Relaxed surfaces of IrCo2 (P63/mmc)

Miller indices refer to the conventional cell with roughly a = 2.6 Å, c = 12.2 Å. A slab's termination, or an adsorbate's site, needn't be the most stable one. Unless it was free, the lattice is the bulk crystal's, which may come from another functional.

A (0001) slab (4 Co and 2 Ir atoms, net moment 7.8 μB), relaxed in RPBE with the first 3 atoms held:
6
Lattice="2.6557 0 0 -1.3279 2.2999 0 0 0 24.6809" pbc="T T F"
Co 0 1.533 5.967
Co 1.328 0.767 7.853
Ir 0 1.533 10.015
Co 1.328 0.767 12.166
Co 0 1.533 14.125
Ir 1.328 0.767 16.211

A (0001) slab with H added as an adsorbate (28 Co, 1 H and 14 Ir atoms, net moment 54.5 μB), relaxed in RPBE with the first 21 atoms held:
43
Lattice="-1.3279 6.8998 0 -6.6393 2.2999 0 0 0 24.6809" pbc="T T F"
Ir -1.328 0.767 5.97
Ir -5.311 3.067 5.97
Ir -2.656 3.067 5.97
Ir -6.639 5.367 5.97
Ir -3.984 5.367 5.97
Ir -1.328 5.367 5.97
Ir -5.311 7.666 5.97
Co -2.656 1.533 8.056
Co -6.639 3.833 8.056
Co -3.984 3.833 8.056
Co -1.328 3.833 8.056
Co -5.311 6.133 8.056
Co -2.656 6.133 8.056
Co -6.639 8.433 8.056
Co -1.328 0.767 10.015
Co -5.311 3.067 10.015
Co -2.656 3.067 10.015
Co -6.639 5.367 10.015
Co -3.984 5.367 10.015
Co -1.328 5.367 10.015
Co -5.311 7.666 10.015
Ir -2.656 1.534 12.169
Ir -6.64 3.832 12.168
Ir -3.985 3.832 12.161
Ir -1.327 3.832 12.168
Ir -5.311 6.134 12.161
Ir -2.654 6.132 12.161
Ir -6.639 8.432 12.171
Co -1.328 0.759 14.326
Co -5.323 3.071 14.327
Co -2.661 3.069 14.326
Co -6.633 5.369 14.326
Co -3.984 5.365 14.317
Co -1.327 5.352 14.327
Co -5.3 7.673 14.328
Co -2.65 1.539 16.243
Co -6.647 3.834 16.242
Co -4.011 3.84 16.205
Co -1.325 3.824 16.243
Co -2.65 6.102 16.204
Co -5.289 6.151 16.204
Co -6.639 8.431 16.202
H -1.327 2.298 17.13

A (0001) slab with H added as an adsorbate (28 Co, 1 H and 14 Ir atoms, net moment 54.6 μB), relaxed in RPBE with the first 21 atoms held:
43
Lattice="-1.3279 6.8998 0 -6.6393 2.2999 0 0 0 24.6809" pbc="T T F"
Ir -1.328 0.767 5.97
Ir -5.311 3.067 5.97
Ir -2.656 3.067 5.97
Ir -6.639 5.367 5.97
Ir -3.984 5.367 5.97
Ir -1.328 5.367 5.97
Ir -5.311 7.666 5.97
Co -2.656 1.533 8.056
Co -6.639 3.833 8.056
Co -3.984 3.833 8.056
Co -1.328 3.833 8.056
Co -5.311 6.133 8.056
Co -2.656 6.133 8.056
Co -6.639 8.433 8.056
Co -1.328 0.767 10.015
Co -5.311 3.067 10.015
Co -2.656 3.067 10.015
Co -6.639 5.367 10.015
Co -3.984 5.367 10.015
Co -1.328 5.367 10.015
Co -5.311 7.666 10.015
Ir -2.656 1.534 12.167
Ir -6.639 3.834 12.167
Ir -3.984 3.833 12.164
Ir -1.328 3.833 12.168
Ir -5.311 6.133 12.168
Ir -2.656 6.132 12.167
Ir -6.639 8.433 12.168
Co -1.328 0.767 14.316
Co -5.317 3.071 14.328
Co -2.657 3.059 14.328
Co -6.64 5.361 14.329
Co -3.977 5.369 14.328
Co -1.332 5.37 14.329
Co -5.306 7.668 14.329
Co -2.648 1.533 16.247
Co -6.643 3.827 16.247
Co -3.984 3.833 16.203
Co -1.335 3.86 16.207
Co -5.331 6.113 16.207
Co -2.659 6.14 16.247
Co -6.613 8.426 16.207
H -1.328 0.767 17.162
